Relaxed point defects in ScIn3O6 (Ia-3)

Each is one defect in a periodic cell, named by the atoms that it adds and removes. Nearby atoms may have rearranged, and its site needn't be the most stable one. Unless it was free, the lattice is the bulk crystal's, which may come from another functional.

Cd in place of one In atom (CdIn23O48Sc8, charge -1), relaxed in r2SCAN:
80
Lattice="0 0 -10.0921 0 10.0921 0 10.0921 0 0" pbc="T T T"
In 2.527 4.697 -10.088
In 2.53 9.743 -10.085
In 5.046 2.515 -9.742
In 0.009 7.567 -9.735
O 3.4 1.259 -9.037
O 6.648 3.872 -8.968
O 1.591 6.236 -8.961
O 3.835 8.408 -8.957
O 8.496 8.895 -8.965
O 8.992 1.595 -8.904
O 1.127 3.462 -8.908
O 6.188 6.649 -8.899
O 6.305 1.189 -8.547
O 3.858 3.926 -8.501
O 8.904 6.173 -8.502
O 1.184 8.962 -8.495
Cd 4.71 -0.001 -7.574
In 9.741 -0.001 -7.573
Sc 2.54 2.504 -7.583
Sc 7.569 2.518 -7.584
In 0.359 5.046 -7.572
In 5.402 5.045 -7.573
Sc 2.538 7.588 -7.562
Sc 7.571 7.573 -7.561
O 1.183 1.13 -6.649
O 8.906 3.918 -6.644
O 3.859 6.165 -6.642
O 6.305 8.902 -6.598
O 8.497 1.197 -6.18
O 3.835 1.682 -6.189
O 6.188 3.442 -6.245
O 1.592 3.856 -6.184
O 6.648 6.22 -6.178
O 1.127 6.63 -6.237
O 8.993 8.497 -6.24
O 3.4 8.832 -6.109
In 0.009 2.527 -5.409
In 5.045 7.577 -5.403
In 2.53 0.348 -5.059
In 7.577 4.687 -5.055
In 2.526 5.395 -5.058
In 7.572 9.735 -5.051
In 5.038 2.527 -4.702
In 0.011 7.567 -4.696
O 6.645 1.194 -3.923
O 1.133 1.599 -3.858
O 8.965 3.449 -3.855
O 3.444 3.861 -3.903
O 8.497 6.237 -3.914
O 3.917 6.637 -3.854
O 1.586 8.904 -3.901
O 6.179 8.487 -3.834
O 6.24 3.915 -3.457
O 1.198 6.176 -3.45
O 3.854 1.134 -3.435
O 8.895 8.957 -3.447
In 0.351 -0.001 -2.526
In 5.402 -0.001 -2.526
Sc 2.527 2.519 -2.526
Sc 7.568 2.522 -2.53
In 4.693 5.047 -2.525
In 9.746 5.047 -2.526
Sc 2.527 7.572 -2.526
Sc 7.568 7.57 -2.522
O 8.896 1.135 -1.605
O 1.197 3.914 -1.604
O 6.241 6.176 -1.598
O 3.854 8.957 -1.617
O 1.586 1.186 -1.152
O 6.179 1.604 -1.218
O 3.918 3.453 -1.199
O 8.967 6.644 -1.197
O 1.133 8.494 -1.194
O 8.498 3.854 -1.139
O 3.442 6.232 -1.149
O 6.645 8.897 -1.129
In 0.011 2.524 -0.357
In 5.039 7.562 -0.352
In 7.573 0.357 -0.002
In 7.576 5.405 0.001

Cd in place of one In atom (CdIn23O48Sc8, charge +1, atomic moments summing to 1.8 μB), relaxed in r2SCAN:
80
Lattice="0 0 -10.0921 0 10.0921 0 10.0921 0 0" pbc="T T T"
In 5.062 2.547 -9.758
In 10.087 7.568 -9.754
O 3.437 1.209 -8.984
O 6.648 3.848 -8.956
O 1.59 6.237 -8.97
O 8.497 8.896 -8.967
O 8.95 1.599 -8.899
O 1.125 3.451 -8.9
O 6.176 6.635 -8.908
O 3.879 8.452 -8.925
O 6.256 1.15 -8.528
O 3.846 3.908 -8.502
O 8.898 6.173 -8.505
O 1.189 8.958 -8.505
Cd 4.708 -0.001 -7.572
In 9.736 -0.001 -7.573
Sc 2.501 2.543 -7.563
Sc 7.584 2.537 -7.555
In 0.343 5.045 -7.572
In 5.39 5.044 -7.574
Sc 2.502 7.547 -7.582
Sc 7.584 7.554 -7.591
O 1.189 1.132 -6.639
O 8.898 3.918 -6.64
O 3.849 6.184 -6.643
O 6.26 8.944 -6.616
O 8.498 1.195 -6.178
O 3.875 1.639 -6.22
O 6.176 3.456 -6.238
O 1.59 3.853 -6.174
O 6.645 6.241 -6.191
O 1.125 6.639 -6.246
O 8.949 8.492 -6.245
O 3.439 8.884 -6.164
In 10.088 2.523 -5.39
In 5.062 7.545 -5.388
In 2.51 0.37 -5.041
In 7.572 4.702 -5.044
In 2.521 5.397 -5.047
In 7.587 9.751 -5.03
In 5.061 2.533 -4.685
In 10.087 7.561 -4.702
O 6.646 1.198 -3.912
O 8.963 3.453 -3.853
O 3.455 3.853 -3.916
O 8.498 6.241 -3.918
O 3.915 6.641 -3.854
O 6.187 8.497 -3.856
O 1.612 8.892 -3.939
O 1.129 1.595 -3.838
O 3.855 1.133 -3.461
O 1.197 6.18 -3.453
O 8.915 8.959 -3.452
O 6.247 3.918 -3.448
In 0.358 -0.001 -2.525
In 5.402 0 -2.527
Sc 2.527 2.535 -2.524
Sc 7.577 2.527 -2.525
In 4.702 5.047 -2.526
In 9.745 5.047 -2.526
Sc 2.527 7.558 -2.529
Sc 7.579 7.565 -2.527
O 8.915 1.135 -1.601
O 1.197 3.911 -1.599
O 6.248 6.173 -1.605
O 3.856 8.96 -1.592
O 6.187 1.593 -1.196
O 3.917 3.451 -1.199
O 8.964 6.64 -1.2
O 1.13 8.497 -1.213
O 1.614 1.199 -1.113
O 8.498 3.85 -1.135
O 3.454 6.24 -1.136
O 6.646 8.893 -1.142
In 10.087 2.53 -0.35
In 5.061 7.557 -0.369
In 7.587 0.341 -0.022
In 2.52 4.696 -0.007
In 7.574 5.39 -0.009
In 2.511 9.72 -0.01

Cd in place of one In atom (CdIn23O48Sc8, charge +3, atomic moments summing to 1.8 μB), loosely relaxed in r2SCAN:
80
Lattice="0 0 -10.0921 0 10.0921 0 10.0921 0 0" pbc="T T T"
In 4.997 2.636 -9.834
In 0.028 7.541 -9.79
O 3.507 1.269 -9.071
O 1.574 6.233 -8.953
O 8.576 8.855 -9.007
O 8.869 1.574 -8.902
O 1.088 3.437 -8.897
O 6.609 3.729 -8.929
O 6.171 6.598 -8.918
O 3.875 8.451 -8.918
O 3.814 3.941 -8.527
O 8.887 6.135 -8.53
O 1.228 8.967 -8.497
O 6.581 0.555 -8.039
Sc 7.657 7.499 -7.671
In 9.766 -0.001 -7.571
Sc 2.486 2.566 -7.573
In 0.34 5.044 -7.572
In 5.358 5.045 -7.573
Sc 2.484 7.522 -7.572
Cd 4.385 10.091 -7.571
Sc 7.656 2.59 -7.473
O 6.572 9.538 -7.106
O 1.228 1.123 -6.646
O 8.887 3.955 -6.612
O 3.819 6.153 -6.615
O 3.876 1.638 -6.225
O 6.169 3.493 -6.226
O 1.575 3.856 -6.191
O 6.611 6.359 -6.216
O 1.088 6.65 -6.248
O 8.869 8.516 -6.242
O 8.575 1.236 -6.137
O 3.505 8.821 -6.073
In 0.028 2.55 -5.354
In 5 7.452 -5.308
In 2.513 0.361 -5.009
In 7.538 4.735 -5.027
In 2.473 5.38 -5.027
In 7.683 9.845 -4.947
In 5.045 2.546 -4.675
In 10.068 7.565 -4.703
O 6.2 8.562 -4.015
O 6.637 1.224 -3.857
O 3.431 3.842 -3.934
O 8.477 6.25 -3.939
O 1.595 8.884 -3.946
O 1.127 1.59 -3.834
O 8.937 3.461 -3.841
O 3.876 6.606 -3.81
O 1.166 6.181 -3.455
O 3.855 1.143 -3.45
O 6.228 3.924 -3.434
O 8.92 8.951 -3.425
In 0.373 -0.001 -2.525
In 5.383 0 -2.527
Sc 2.5 2.536 -2.533
Sc 7.572 2.552 -2.509
In 4.671 5.046 -2.525
In 9.724 5.046 -2.525
Sc 7.573 7.539 -2.541
Sc 2.5 7.556 -2.517
O 8.92 1.141 -1.625
O 1.166 3.91 -1.597
O 6.229 6.166 -1.618
O 3.856 8.95 -1.602
O 3.878 3.485 -1.242
O 8.936 6.631 -1.211
O 1.129 8.502 -1.216
O 6.636 8.866 -1.194
O 1.595 1.207 -1.107
O 8.477 3.84 -1.113
O 3.43 6.25 -1.117
O 6.2 1.529 -1.038
In 10.069 2.526 -0.35
In 5.044 7.544 -0.377
In 7.682 0.246 -0.105
In 2.472 4.711 -0.027
In 7.539 5.354 -0.025
In 2.516 9.732 -0.041

Cd in place of one In atom (CdIn23O48Sc8, atomic moments summing to 0.9 μB), relaxed in r2SCAN:
80
Lattice="0 0 -10.0921 0 10.0921 0 10.0921 0 0" pbc="T T T"
In 2.533 9.721 -10.089
In 5.046 2.53 -9.752
In 0.005 7.567 -9.749
O 3.453 1.209 -8.987
O 6.644 3.845 -8.963
O 1.585 6.231 -8.968
O 3.847 8.406 -8.953
O 8.494 8.894 -8.968
O 8.952 1.598 -8.904
O 1.128 3.447 -8.901
O 6.184 6.633 -8.904
O 6.276 1.152 -8.528
O 3.85 3.917 -8.503
O 8.899 6.169 -8.503
O 1.178 8.959 -8.499
In 9.735 0 -7.573
Sc 2.53 2.52 -7.552
Sc 7.584 2.54 -7.556
In 0.358 5.046 -7.572
In 5.391 5.045 -7.574
Sc 2.53 7.57 -7.592
Sc 7.584 7.551 -7.59
Cd 4.736 10.091 -7.572
O 1.179 1.131 -6.647
O 8.899 3.922 -6.642
O 3.852 6.175 -6.641
O 6.277 8.941 -6.615
O 8.495 1.199 -6.177
O 3.848 1.684 -6.191
O 6.184 3.459 -6.241
O 1.585 3.859 -6.177
O 6.644 6.245 -6.184
O 1.128 6.645 -6.245
O 8.952 8.494 -6.242
O 3.454 8.882 -6.158
In 0.006 2.525 -5.396
In 5.048 7.559 -5.394
In 2.532 0.37 -5.055
In 2.518 5.399 -5.051
In 7.569 4.7 -5.044
In 7.588 9.751 -5.027
In 5.038 2.536 -4.692
In 0.005 7.57 -4.702
O 6.642 1.199 -3.914
O 8.961 3.452 -3.856
O 3.44 3.865 -3.9
O 8.496 6.242 -3.918
O 3.915 6.642 -3.857
O 6.188 8.495 -3.857
O 1.607 8.903 -3.932
O 1.132 1.599 -3.846
O 6.24 3.917 -3.451
O 1.191 6.181 -3.455
O 3.855 1.138 -3.435
O 8.91 8.958 -3.446
In 0.366 -0.001 -2.526
In 5.397 0 -2.526
Sc 2.526 2.523 -2.522
Sc 7.572 2.527 -2.528
In 4.692 5.046 -2.525
In 9.746 5.046 -2.526
Sc 2.526 7.569 -2.53
Sc 7.573 7.566 -2.524
O 8.91 1.135 -1.606
O 1.192 3.91 -1.599
O 6.241 6.175 -1.602
O 3.854 8.954 -1.618
O 6.188 1.595 -1.196
O 3.916 3.448 -1.196
O 3.439 6.227 -1.153
O 8.962 6.64 -1.197
O 1.132 8.493 -1.205
O 1.607 1.188 -1.12
O 8.497 3.85 -1.136
O 6.642 8.893 -1.139
In 0.006 2.521 -0.352
In 5.037 7.556 -0.361
In 7.587 0.341 -0.025
In 2.52 4.692 -0.003
In 7.569 5.391 -0.009

Cd in place of one In atom (CdIn23O48Sc8, charge +2, atomic moments summing to 0.9 μB), loosely relaxed in r2SCAN:
80
Lattice="0 0 -10.0921 0 10.0921 0 10.0921 0 0" pbc="T T T"
In 4.994 2.623 -9.823
In 0.032 7.539 -9.778
O 3.487 1.273 -9.079
O 8.579 8.856 -9.011
O 8.906 1.588 -8.906
O 1.101 3.447 -8.895
O 6.616 3.724 -8.934
O 1.576 6.236 -8.947
O 6.175 6.595 -8.916
O 3.854 8.426 -8.945
O 3.825 3.938 -8.525
O 8.88 6.145 -8.52
O 1.221 8.967 -8.492
O 6.6 0.589 -8.053
Sc 7.645 7.531 -7.66
Cd 4.418 0.004 -7.594
In 9.763 0 -7.572
Sc 2.498 2.557 -7.562
In 0.343 5.048 -7.57
In 5.367 5.045 -7.571
Sc 2.504 7.545 -7.554
Sc 7.656 2.563 -7.484
O 6.567 9.538 -7.112
O 1.222 1.123 -6.649
O 8.887 3.948 -6.615
O 3.821 6.135 -6.619
O 3.857 1.667 -6.213
O 6.18 3.496 -6.229
O 1.573 3.856 -6.187
O 6.607 6.373 -6.208
O 1.093 6.643 -6.243
O 8.891 8.507 -6.24
O 8.579 1.235 -6.13
O 3.484 8.805 -6.071
In 0.033 2.546 -5.357
In 4.973 7.479 -5.323
In 2.531 0.339 -5.026
In 7.539 4.736 -5.033
In 2.476 5.381 -5.027
In 7.661 9.829 -4.979
In 5.035 2.544 -4.685
In 10.074 7.572 -4.701
O 6.194 8.554 -4.009
O 6.638 1.22 -3.866
O 3.426 3.846 -3.922
O 8.476 6.248 -3.934
O 1.58 8.892 -3.925
O 1.136 1.588 -3.84
O 8.938 3.46 -3.841
O 3.878 6.606 -3.811
O 1.165 6.179 -3.452
O 3.856 1.141 -3.44
O 6.227 3.92 -3.438
O 8.902 8.955 -3.427
Sc 2.502 2.528 -2.535
Sc 7.572 2.546 -2.512
In 4.67 5.045 -2.525
In 9.725 5.046 -2.523
Sc 7.571 7.546 -2.54
Sc 2.497 7.56 -2.522
In 0.365 10.089 -2.527
In 5.387 10.09 -2.528
O 8.911 1.139 -1.623
O 1.169 3.908 -1.598
O 6.228 6.168 -1.615
O 3.855 8.948 -1.618
O 3.879 3.48 -1.236
O 8.937 6.632 -1.207
O 1.127 8.495 -1.209
O 6.637 8.872 -1.186
O 1.591 1.197 -1.114
O 8.476 3.842 -1.116
O 3.425 6.243 -1.128
O 6.198 1.535 -1.044
In 5.035 7.544 -0.374
In 10.079 2.524 -0.349
In 7.67 0.261 -0.073
In 2.476 4.713 -0.019
In 7.541 5.358 -0.019
In 2.518 9.722 -0.036
